Relaxed structures: C2/m Al2O3(100) on Fm-3m LiF(100)

1 cell of Al2O3(100) on 2 of LiF(100), with [010] along [011]; the film is strained by +0.0% and −3.4% in the plane and +1.7% along its normal. The learned potential PET-MAD placed the film on the substrate, for up to three pairs of terminations. DFT then relaxed up to 6 Å on each side of the interface, with the rest of the substrate held and the rest of the film rigid, and the same atoms of each slab alone.

The interface (16 Al, 18 F, 18 Li and 24 O atoms), relaxed in r2SCAN+rVV10:
76
Lattice="2.8046 0 0 0 5.6093 0 0 0 53.76" pbc="T T F"
F 1.407 1.402 7.255
Li 0.002 2.803 7.337
F 1.407 4.207 7.255
Li 0.002 5.607 7.337
F 0.003 0 9.281
Li 1.407 1.404 9.271
F 0.003 2.804 9.281
Li 1.407 4.209 9.271
Li 0 0 11.27
F 1.402 1.402 11.27
Li 0 2.805 11.27
F 1.402 4.207 11.27
F 0 0 13.254
Li 1.402 1.402 13.254
F 0 2.805 13.254
Li 1.402 4.207 13.254
Li 0 0 15.237
F 1.402 1.402 15.237
Li 0 2.805 15.237
F 1.402 4.207 15.237
F 0 0 17.22
Li 1.402 1.402 17.22
F 0 2.805 17.22
Li 1.402 4.207 17.22
Li 2.803 0.004 19.208
F 1.402 1.402 19.202
Li 2.804 2.8 19.208
F 1.402 4.207 19.213
F 2.804 0.026 21.198
Li 1.401 1.401 21.189
F 2.804 2.778 21.2
Li 1.401 4.207 21.185
F 1.402 4.208 23.083
Li 2.803 2.908 23.209
Li 2.803 5.506 23.215
F 1.402 1.397 23.332
O 2.804 0.134 25.197
O 2.804 2.674 25.178
Al 1.402 1.407 25.324
Al 2.804 4.203 26.084
O 1.401 4.178 27.112
O 1.401 1.439 27.192
Al 2.803 1.405 28.216
Al 1.401 4.283 28.983
O 2.803 5.478 29.047
O 2.803 2.929 29.157
O 1.402 4.114 30.935
O 1.402 1.559 31.071
Al 0 2.758 31.117
Al 1.401 0.015 31.893
O 2.803 5.572 32.919
O 2.804 2.885 32.984
Al 1.402 2.835 34.01
Al 2.803 0.092 34.785
O 1.401 1.29 34.832
O 1.401 4.347 34.967
O 2.804 5.539 36.734
O 0 2.984 36.87
Al 1.402 4.183 36.916
Al 2.803 1.44 37.692
O 1.401 1.388 38.717
O 1.402 4.31 38.782
Al 2.804 4.26 39.808
Al 1.401 1.517 40.584
O 2.803 2.715 40.631
O 2.804 0.162 40.765
O 1.401 1.35 42.528
O 1.401 4.428 42.633
Al 2.804 0.007 42.736
Al 1.401 2.882 43.432
O 2.804 2.844 44.444
O 0 0.095 44.622
Al 1.403 0.078 45.679
Al 2.803 2.873 46.266
O 1.4 1.647 46.535
O 1.401 4.106 46.509

The strained slab of C2/m Al2O3(100) alone (16 Al and 24 O atoms), relaxed in r2SCAN+rVV10:
40
Lattice="2.8046 0 0 0 5.6093 0 0 0 34.56" pbc="T T F"
O 2.802 0.167 6.618
O 2.802 2.63 6.593
Al 1.399 1.402 6.857
Al 2.802 4.197 7.447
O 1.399 4.179 8.501
O 1.4 1.431 8.677
Al 2.802 1.393 9.689
Al 1.4 4.268 10.391
O 2.802 5.455 10.479
O 2.802 2.925 10.593
O 1.402 4.113 12.365
O 1.402 1.558 12.5
Al 0 2.757 12.547
Al 1.401 0.014 13.323
O 2.803 5.571 14.348
O 2.804 2.884 14.413
Al 1.402 2.834 15.439
Al 2.803 0.091 16.215
O 1.401 1.289 16.262
O 1.401 4.346 16.396
O 2.804 5.538 18.164
O 0 2.983 18.299
Al 1.403 4.182 18.346
Al 2.803 1.439 19.122
O 1.401 1.387 20.147
O 1.402 4.309 20.212
Al 2.804 4.259 21.238
Al 1.401 1.516 22.013
O 2.804 2.714 22.06
O 2.804 0.161 22.195
O 1.401 1.349 23.957
O 1.402 4.427 24.063
Al 2.804 0.006 24.165
Al 1.401 2.881 24.862
O 2.804 2.843 25.874
O 0 0.094 26.052
Al 1.403 0.077 27.109
Al 2.803 2.872 27.695
O 1.401 4.105 27.939
O 1.4 1.646 27.964
